Relaxed structures: Pmmn CrSBr(001) on F-43m TiCoSb(110)

3 cells of CrSBr(001) on 2 of TiCoSb(110), with [110] along [001]; the film is strained by +0.5% and −4.4% in the plane and +2.1% along its normal. The learned potential PET-MAD placed the film on the substrate, for up to three pairs of terminations. DFT then relaxed up to 6 Å on each side of the interface, with the rest of the substrate held and the rest of the film rigid, and the same atoms of each slab alone.

The strained slab of Pmmn CrSBr(001) alone (18 Br, 18 Cr and 18 S atoms), relaxed in r2SCAN+rVV10:
54
Lattice="0 5.8395 0 -8.2583 0 0 0 0 35.84" pbc="T T F"
Br -2.645 1.944 6.92
Br -5.398 3.89 6.92
Br -8.151 5.837 6.92
Cr -1.269 0.971 8.748
Cr -4.021 2.917 8.748
Cr -6.774 4.864 8.748
S -5.398 0.971 9.149
S -8.15 2.917 9.149
S -2.645 4.864 9.149
S -2.645 1.944 10.399
S -5.398 3.89 10.399
S -8.151 5.837 10.399
Cr -6.774 1.944 10.797
Cr -1.269 3.89 10.797
Cr -4.021 5.837 10.797
Br -5.397 0.971 12.621
Br -8.15 2.918 12.621
Br -2.645 4.864 12.621
Br -2.645 1.944 15.075
Br -5.397 3.891 15.075
Br -8.15 5.837 15.075
Cr -1.268 0.971 16.89
Cr -4.021 2.918 16.89
Cr -6.774 4.864 16.89
S -5.397 0.971 17.303
S -8.15 2.918 17.303
S -2.645 4.864 17.303
S -2.645 1.944 18.537
S -5.397 3.891 18.537
S -8.15 5.837 18.537
Cr -6.774 1.944 18.95
Cr -1.268 3.891 18.95
Cr -4.021 5.837 18.95
Br -5.397 0.971 20.765
Br -8.15 2.918 20.765
Br -2.645 4.864 20.765
Br -2.645 1.944 23.219
Br -5.397 3.891 23.219
Br -8.15 5.837 23.219
Cr -1.268 0.971 25.035
Cr -4.021 2.918 25.035
Cr -6.774 4.864 25.035
S -5.397 0.971 25.448
S -8.15 2.918 25.448
S -2.645 4.864 25.448
S -2.645 1.944 26.682
S -5.397 3.891 26.682
S -8.15 5.837 26.682
Cr -6.774 1.944 27.095
Cr -1.268 3.891 27.095
Cr -4.021 5.837 27.095
Br -5.397 0.971 28.91
Br -8.15 2.918 28.91
Br -2.645 4.864 28.91
